Relaxed structures: amorphous Fe42Co37B21

A learned potential made each cell by melting and quenching, and DFT then relaxed it at 0 K.

A cell of the glass, with its volume free (21 B, 37 Co and 42 Fe atoms), relaxed in r2SCAN:
100
Lattice="10.0471 0 0 0 10.0471 0 0 0 10.0471" pbc="T T T"
Fe 7.051 7.143 0.029
B 4.809 7.114 0.11
Co 1.074 9.659 0.201
Co 9.515 5.494 0.306
Co 7.471 10.007 0.35
Fe 3.246 0.841 0.402
Fe 5.378 9.064 0.506
Co 1.809 5.668 0.647
Fe 3.056 8.263 0.582
Co 9.135 8.133 0.732
Fe 7.368 4.462 0.881
Co 4.323 5.288 0.939
Co 5.408 1.443 0.99
B 3.984 3.031 0.966
Fe 9.654 2.998 1.07
Co 2.056 3.224 1.075
B 1.317 1.362 1.349
Co 1.021 7.602 1.781
Fe 9.548 0.243 1.999
Co 7.551 1.988 1.955
Co 5.551 3.549 2.095
B 6.371 0.131 2.186
Fe 4.882 7.398 2.238
Fe 7.256 8.324 2.341
Co 6.588 5.831 2.492
Fe 8.871 6.503 2.457
Co 4.299 9.681 2.535
B 2.862 8.21 2.639
Co 3.228 1.692 2.656
Fe 2.878 6.238 2.735
Co 3.259 3.926 3.03
Co 8.623 4.083 3.045
Fe 0.902 4.893 2.981
B 4.736 5.307 3.042
Co 0.958 2.442 3.103
Fe 1.714 9.858 3.111
B 9.068 2.043 3.189
Fe 5.631 1.631 3.525
Co 7.794 0.123 3.686
Co 9.615 8.482 3.789
B 7.403 5.654 4.233
B 3.812 0.559 4.347
Co 1.434 7.231 4.304
Fe 5.91 4.045 4.424
Fe 5.489 6.711 4.533
Fe 5.729 9.352 4.455
Co 9.881 0.819 4.605
Co 7.702 2.328 4.625
B 1.971 3.579 4.629
Fe 3.527 8.275 4.573
Co 9.365 5.911 4.666
Fe 7.675 7.669 4.933
Fe 3.49 5.251 4.995
Co 1.999 1.466 5.058
Fe 3.94 2.683 5.052
B 8.061 4.299 5.122
Fe 9.964 3.252 5.286
B 7.427 0.599 5.63
Co 1.4 9.307 5.712
Fe 1.286 5.334 5.784
Fe 5.696 1.567 6.122
B 4.946 8.202 6.136
Co 6.681 5.444 6.228
Fe 8.926 9.392 6.176
B 8.809 1.647 6.252
Fe 3.891 10.031 6.358
Fe 9.951 7.338 6.644
Co 4.577 6.394 6.735
Co 2.03 3.272 6.786
Fe 2.398 7.437 6.82
Co 6.456 9.286 6.775
Fe 7.452 3.275 6.868
Fe 9.103 5.152 6.887
B 2.229 1.123 7.025
Fe 4.844 3.966 6.968
B 2.929 5.212 7.215
Co 0.309 0.938 7.32
Fe 7.363 7.248 7.502
B 0.715 8.969 7.607
Co 7.738 0.989 7.831
Fe 3.809 1.998 7.948
B 5.976 2.368 7.951
Co 1.015 5.371 8.193
Fe 9.546 3.135 8.276
Co 4.84 8.19 8.308
Fe 2.647 9.537 8.374
B 9.097 6.638 8.647
Fe 8.86 8.898 8.571
Fe 5.43 0.565 8.725
Co 7.643 4.981 8.705
Fe 5.447 5.631 8.782
B 6.743 8.994 8.771
Fe 3.155 6.54 8.943
Fe 1.53 1.967 9.119
Fe 3.044 4.07 9.075
Co 0.906 7.564 9.131
Co 5.302 3.4 9.518
Fe 7.399 2.421 9.609
B 0.9 4.031 9.682
Co 9.403 1.077 9.752

A cell of the glass, with its volume free (21 B, 37 Co and 42 Fe atoms), relaxed in r2SCAN:
100
Lattice="10.0438 0 0 0 10.0438 0 0 0 10.0438" pbc="T T T"
Fe 1.572 3.518 0.033
B 2.727 1.578 0.146
Co 5.799 1.892 0.111
Fe 7.704 3.786 0.134
Fe 0.755 7.385 0.361
Co 10.033 0.377 0.55
Fe 2.142 9.599 0.535
Co 6.426 7.994 0.697
Co 3.945 8.148 0.782
B 6.182 0.058 1.017
Fe 3.639 3.197 1.035
B 4.463 5.095 0.958
Co 6.354 5.738 1.046
Fe 7.87 1.451 1.114
Co 0.035 5.055 1.097
Co 2.598 5.79 1.173
Fe 4.158 0.84 1.457
Co 5.863 3.513 1.8
B 2.245 7.78 1.823
B 8.106 4.732 1.91
Co 9.649 2.772 2.021
Fe 1.671 1.458 2.087
Co 7.885 9.324 2.125
Fe 8.529 6.932 2.177
Co 0.427 8.794 2.331
B 9.61 0.627 2.383
Co 5.303 9.075 2.492
Fe 1.767 3.961 2.719
Fe 6.156 1.32 2.821
Fe 0.995 6.513 2.914
Co 2.89 9.398 2.889
Co 3.823 7.071 3.042
Fe 4.151 4.709 3.109
Co 3.736 2.195 3.312
Co 7.665 3.191 3.395
Co 6.508 7.49 3.448
Co 9.427 4.928 3.547
Fe 6.665 5.247 3.488
B 4.548 0.359 3.738
Co 8.348 1.017 3.75
B 5.518 3.07 3.84
Fe 0.665 0.455 4.144
B 1.827 2.264 4.149
Fe 8.897 8.472 4.189
B 8.188 6.41 4.322
Fe 1.737 8.21 4.597
Fe 6.65 9.675 4.648
Fe 9.71 2.77 4.739
Co 2.276 5.575 4.695
B 1.387 3.817 4.792
Fe 4.456 8.646 4.9
Fe 2.835 0.565 4.957
Fe 4.51 6.188 5.152
Co 5.05 1.523 5.358
Fe 3.445 3.442 5.361
Co 9.862 6.565 5.437
Fe 5.834 4.172 5.452
Fe 7.264 2.16 5.554
Co 8.195 4.597 5.607
Fe 6.733 7.195 5.753
Fe 9.099 0.474 5.869
B 0.011 8.486 5.872
Fe 1.479 2.068 6.322
B 2.96 8.857 6.321
Fe 0.74 4.65 6.537
Fe 2.117 6.917 6.597
Co 5.879 9.523 6.907
Fe 1.158 9.626 6.946
Fe 8.179 8.647 7.043
Co 3.556 0.629 7.111
Co 9.244 2.537 7.148
Co 4.5 7.62 7.135
B 4.968 3.506 7.164
Co 3.562 5.02 7.226
B 7.54 0.912 7.303
Co 5.836 5.538 7.283
Co 8.306 5.989 7.423
Co 5.742 1.783 7.76
Fe 7.244 3.634 7.775
Fe 0.092 7.409 7.949
B 0.994 3.088 8.09
Fe 3.274 2.792 8.342
Co 9.166 0.35 8.353
Co 6.699 7.462 8.431
Fe 2.67 8.406 8.53
Fe 9.725 4.688 8.641
Co 1.489 1.124 8.733
Co 1.781 5.823 8.845
B 7.611 1.801 8.922
B 6.802 5.432 9.044
B 5.082 8.51 9.018
B 0.705 9.186 9.036
Co 6.74 9.917 9.092
Co 4.224 0.248 9.241
Fe 5.254 4.035 9.266
Fe 4.503 6.447 9.284
Fe 9.576 2.451 9.563
B 3.302 4.687 9.584
Fe 8.455 6.289 9.911
Fe 8.663 8.634 9.923

A cell of the glass, with its volume free (21 B, 37 Co and 42 Fe atoms), relaxed in r2SCAN:
100
Lattice="10.0524 0 0 0 10.0524 0 0 0 10.0524" pbc="T T T"
Co 6.994 1.248 0.136
B 1.931 5.291 0.097
Fe 0.973 3.497 0.332
Fe 0.471 1.146 0.402
Fe 4.854 7.725 0.449
B 5.043 5.316 0.5
Fe 3.294 9.803 0.535
Fe 4.782 1.734 0.843
Fe 8.594 9.697 1.016
B 9.275 4.21 1.13
Fe 2.323 7.306 1.117
Fe 7.275 7.318 1.383
Co 9.897 7.678 1.359
Fe 5.679 9.696 1.547
Co 0.603 5.559 1.64
Fe 8.674 2.395 1.734
Fe 7.34 4.776 1.665
Co 2.737 2.055 1.755
B 6.551 2.486 1.813
Fe 2.965 4.951 1.765
Co 5.064 3.86 2.03
Co 1.552 9.698 2.215
Co 4.906 6.28 2.273
B 3.879 0.45 2.407
B 9.805 0.79 2.427
B 5.642 8.033 2.615
Co 7.308 0.76 2.747
Fe 3.521 8.444 2.929
B 3.212 3.44 3.092
B 3.127 6.416 3.248
Fe 8.648 6.453 3.171
Co 1.093 2.401 3.295
Fe 9.527 4.138 3.252
Co 9.516 9.004 3.334
Fe 4.941 2.003 3.503
Fe 1.156 7.254 3.5
Co 7.319 8.508 3.642
B 0.678 0.437 3.931
Fe 7.197 3.069 3.862
Co 1.825 4.905 3.895
Co 6.545 5.283 3.869
Co 5.281 9.729 3.943
Co 4.254 4.875 4.133
Fe 2.839 0.61 4.197
Co 8.987 1.416 4.151
B 0.042 5.695 4.535
Co 5.218 7.265 4.483
Co 2.962 2.788 4.906
B 9.145 3.094 4.968
B 7.337 6.807 4.958
Co 6.801 0.974 5.181
Co 9.223 7.507 5.235
Co 3.002 6.877 5.272
Fe 1.334 8.992 5.259
Fe 8.356 4.934 5.541
Fe 0.871 1.501 5.719
Co 5.414 3.5 5.723
Fe 0.806 3.865 5.814
Fe 4.038 8.974 5.766
Fe 8.862 9.875 5.947
Co 4.608 1.196 6.002
Fe 6.747 8.486 5.963
Co 3.158 4.674 6.149
Fe 5.922 5.932 6.326
B 2.639 0.35 6.354
Fe 0.923 6.239 6.379
Fe 8.536 2.233 6.705
B 6.399 2.138 6.847
Fe 2.908 2.412 7.223
B 2.989 6.221 7.326
Co 8.306 6.565 7.327
Fe 2.274 8.173 7.424
Co 9.993 8.325 7.416
Fe 6.382 0.143 7.617
Co 1.11 0.313 7.715
Fe 7.088 4.157 7.672
Fe 4.683 7.639 7.713
B 8.009 8.801 7.663
Fe 9.57 4.592 7.773
B 6.686 7.671 7.858
Co 4.65 4.617 7.95
Co 0.505 2.496 8.108
Fe 1.959 4.467 8.207
Co 3.69 10.022 8.151
Co 5.09 2.102 8.432
B 7.227 2.062 8.396
Co 8.827 0.401 8.637
Fe 0.802 6.578 9
Co 6.341 6.12 9.11
Fe 3.51 6.182 9.312
B 3.159 8.224 9.298
Co 2.496 1.713 9.369
Co 8.757 7.875 9.402
B 5.217 0.198 9.527
Co 8.687 3.018 9.454
Co 6.709 8.855 9.52
Fe 1.057 9.006 9.693
Fe 8.629 5.574 9.776
Fe 6.287 3.639 9.878
Fe 3.642 3.702 9.916

A cell of the glass, with its volume free (21 B, 37 Co and 42 Fe atoms), relaxed in r2SCAN:
100
Lattice="10.0559 0 0 0 10.0559 0 0 0 10.0559" pbc="T T T"
Fe 1.344 4.912 0.232
Co 5.753 6.103 0.195
Fe 1.047 1.18 0.295
Co 1.224 8.665 0.257
Fe 8.828 9.319 0.303
Fe 3.228 3.275 0.422
Fe 9.646 3.226 0.518
Co 7.333 2.311 0.644
Fe 9.708 6.522 0.623
Fe 3.454 0.311 0.748
B 2.013 6.78 0.716
Co 6.412 9.947 0.686
Fe 7.797 4.847 0.822
Co 7.546 7.404 0.887
Co 3.696 5.771 1.181
Co 5.473 3.718 1.387
Co 5.201 8.05 1.665
B 9.828 4.702 1.875
Fe 8.878 1.002 2
Co 1.29 3.096 2.07
Fe 2.727 8.015 2.151
Fe 1.331 0.248 2.386
Fe 6.034 1.491 2.45
Co 9.884 8.183 2.382
Co 6.082 5.746 2.556
Fe 1.32 5.954 2.597
Fe 3.535 2.121 2.653
Fe 7.537 8.847 2.655
Fe 8.045 3.415 2.873
Co 8.591 6.059 2.909
B 4.291 6.59 2.908
Fe 3.418 4.51 3.149
B 5.719 9.609 3.12
Co 3.739 9.799 3.077
Co 5.59 3.444 3.785
Co 0.1 1.877 3.881
Fe 0.173 4.258 3.945
B 2.028 3.027 4.043
Co 9.274 9.782 4.038
B 6.837 6.496 4.202
Co 2.855 6.844 4.202
Fe 5.261 7.946 4.231
Fe 1.463 8.75 4.187
Co 2.486 1.076 4.621
Co 4.994 0.946 4.665
Co 0.307 6.557 4.723
Co 8.305 7.724 4.695
Co 7.08 9.773 4.839
Fe 7.147 2.073 4.878
Co 7.681 4.79 4.946
Co 4.939 5.522 4.873
B 0.707 0.416 5.15
B 8.966 3.003 5.071
Fe 2.134 4.925 5.322
Fe 3.738 2.981 5.495
Co 3.371 9.043 5.583
Fe 1.065 2.586 5.924
B 1.848 7.507 5.854
Fe 9.101 0.921 6.246
B 3.778 0.924 6.343
Fe 5.845 3.921 6.302
Fe 6.562 6.94 6.266
Fe 0.131 8.652 6.282
Fe 9.76 4.452 6.354
Fe 3.73 6.857 6.39
Fe 5.509 9.131 6.518
B 7.076 0.672 6.654
B 3.789 4.808 6.685
Fe 8.864 6.576 6.653
Fe 1.778 0.414 6.921
Co 7.964 2.982 7
Co 5.481 1.678 7.124
B 7.464 5.032 7.164
Fe 1.113 6.184 7.26
Co 7.877 8.853 7.377
Co 1.892 3.985 7.747
Fe 5.36 5.75 7.848
Co 2.187 8.232 7.853
B 4.338 7.771 7.991
Co 4.219 3.52 8.135
Co 0.072 2.324 8.155
Fe 4.042 9.904 8.21
B 6.065 0.109 8.36
Co 0.045 10.027 8.449
Co 7.739 1.014 8.524
Co 2.685 1.799 8.563
Co 9.241 4.761 8.608
Fe 9.671 7.709 8.598
Fe 7.589 6.481 8.735
Fe 3.142 5.846 8.813
Fe 6.581 3.911 8.893
B 8.367 2.877 9.044
Co 5.992 8.245 9.02
B 2.13 9.909 9.051
B 1.324 6.852 9.22
B 1.37 3.056 9.521
Fe 5.182 1.783 9.654
B 4.659 4.583 9.709
B 9.088 1.378 9.904
Fe 3.607 8.066 9.888
